Relaxed structures from a DFT study of a free-standing (011) film of 8 cation layers cut from polar orthorhombic (Pca21) ZrO2; polar axis c, at +3% biaxial strain, with 1 × (OH⁻ added on the positive face and H⁺ added on the negative face) per 40 Å² cell

They can include metastable forms, forms that only their symmetry keeps from distorting, and reference structures, such as a clean host or a free molecule. Many lattices were held, and may come from another functional. Learned potentials proposed many of the starting structures, and made any amorphous part.

A film (2 H, 33 O and 16 Zr atoms), relaxed in r2SCAN+rVV10:
51
Lattice="5.4313 0 0 0 7.3902 0 0 0 29.6" pbc="T T F"
H 0.477 6.327 7.021
O 0.109 6.997 7.596
O 4.233 1.732 9.364
O 1.388 1.854 9.447
Zr 0.188 0.138 9.465
O 3.736 4.519 9.821
O 0.929 5.342 9.823
Zr 0.05 3.45 9.919
Zr 2.9 1.658 10.934
O 4.149 7.125 10.962
Zr 2.579 5.443 11.096
O 1.454 0.048 11.239
O 4.625 2.795 11.64
O 1.743 3.42 11.56
O 3.978 5.252 12.8
Zr 5.246 7.202 12.831
O 3.407 0.98 13.076
O 1.259 5.55 13.067
Zr 0.218 3.671 13.156
O 0.707 1.494 13.629
O 4.253 3.434 14.647
Zr 2.9 5.325 14.612
Zr 2.526 1.665 14.716
O 1.583 3.623 14.804
O 4.682 6.599 14.831
O 2.008 7.037 15.375
O 3.9 1.567 16.356
Zr 5.237 3.425 16.514
Zr 0.159 7.28 16.485
O 1.169 1.771 16.601
O 3.439 4.72 16.621
O 0.678 5.206 17.031
Zr 2.81 1.615 18.133
O 4.195 7.068 18.069
Zr 2.436 5.349 18.209
O 1.457 7.292 18.381
O 4.618 2.889 18.452
O 1.921 3.334 18.798
O 3.822 5.253 19.843
Zr 5.216 7.072 19.86
O 3.435 0.989 20.084
O 1.117 5.405 20.105
Zr 5.409 3.534 20.264
O 0.644 1.471 20.55
Zr 2.686 5.208 21.548
Zr 2.38 1.626 21.598
O 3.908 3.29 21.63
O 4.667 6.329 21.849
O 1.432 3.568 21.892
O 2.12 7.102 22.286
H 5.24 6.586 22.579

A film (2 H, 33 O and 16 Zr atoms), relaxed in r2SCAN+rVV10:
51
Lattice="5.4313 0 0 0 7.3902 0 0 0 29.8" pbc="T T F"
H 5.215 7.378 7.01
O 0.109 6.958 7.807
O 4.224 1.744 9.549
O 1.373 1.873 9.645
Zr 0.177 0.156 9.672
O 3.722 4.534 10.023
Zr 0.042 3.481 10.109
O 0.909 5.373 10.053
Zr 2.895 1.684 11.132
O 4.155 7.149 11.169
Zr 2.575 5.468 11.304
O 1.471 0.074 11.45
O 4.631 2.812 11.829
O 1.746 3.439 11.762
O 3.976 5.27 13
Zr 5.249 7.224 13.036
O 3.411 1.007 13.278
O 1.257 5.568 13.268
Zr 0.217 3.688 13.353
O 0.707 1.516 13.831
O 4.253 3.454 14.847
Zr 2.899 5.343 14.812
Zr 2.528 1.688 14.916
O 1.582 3.643 15.004
O 4.681 6.619 15.031
O 2.008 7.057 15.574
O 3.901 1.587 16.556
Zr 5.237 3.445 16.715
Zr 0.159 7.3 16.683
O 1.169 1.791 16.801
O 3.438 4.739 16.821
O 0.677 5.227 17.23
Zr 2.808 1.636 18.331
O 4.192 7.087 18.266
Zr 2.435 5.37 18.408
O 1.454 7.314 18.58
O 4.617 2.909 18.651
O 1.919 3.355 18.997
O 3.821 5.273 20.042
Zr 5.214 7.093 20.056
O 3.431 1.008 20.282
O 1.116 5.428 20.302
Zr 5.405 3.556 20.465
O 0.639 1.491 20.751
Zr 2.682 5.234 21.748
Zr 2.377 1.649 21.796
O 3.903 3.31 21.83
O 4.666 6.338 22.045
O 1.429 3.591 22.091
O 2.126 7.127 22.491
H 5.205 6.624 22.79

A film (2 H, 33 O and 16 Zr atoms), relaxed in r2SCAN+rVV10:
51
Lattice="5.4313 0 0 0 7.3902 0 0 0 29.5" pbc="T T F"
H 0.501 6.352 6.977
O 0.124 7.018 7.551
O 4.242 1.751 9.317
Zr 0.197 0.157 9.42
O 1.398 1.874 9.4
O 3.746 4.538 9.774
O 0.939 5.36 9.777
Zr 0.058 3.468 9.871
Zr 2.909 1.677 10.887
O 4.16 7.145 10.916
Zr 2.589 5.466 11.049
O 1.464 0.069 11.191
O 1.751 3.439 11.515
O 4.631 2.813 11.592
O 3.991 5.274 12.752
Zr 5.255 7.221 12.792
O 3.416 0.988 13.034
O 1.273 5.571 13.014
Zr 0.224 3.696 13.103
O 0.716 1.517 13.58
O 4.244 3.445 14.585
Zr 2.91 5.35 14.564
Zr 2.531 1.691 14.666
O 1.573 3.654 14.764
O 4.703 6.602 14.795
O 2.016 7.053 15.332
O 3.923 1.568 16.289
Zr 5.25 3.443 16.442
O 1.195 1.8 16.546
Zr 0.166 7.305 16.463
O 3.451 4.729 16.574
O 0.689 5.213 17.013
O 4.188 7.1 18.046
Zr 2.837 1.615 18.07
Zr 2.462 5.421 18.148
O 1.486 7.321 18.297
O 4.67 2.846 18.377
O 1.939 3.356 18.786
O 3.964 5.155 19.672
Zr 5.192 7.08 19.906
O 3.435 1.041 20.038
Zr 0.137 3.546 20.108
O 1.245 5.478 20.115
O 0.719 1.479 20.525
Zr 2.945 5.168 21.433
Zr 2.458 1.74 21.565
O 4.022 3.332 21.558
O 4.506 6.479 21.734
O 1.536 3.551 21.823
O 1.99 7.153 22.393
H 1.033 7.008 22.523
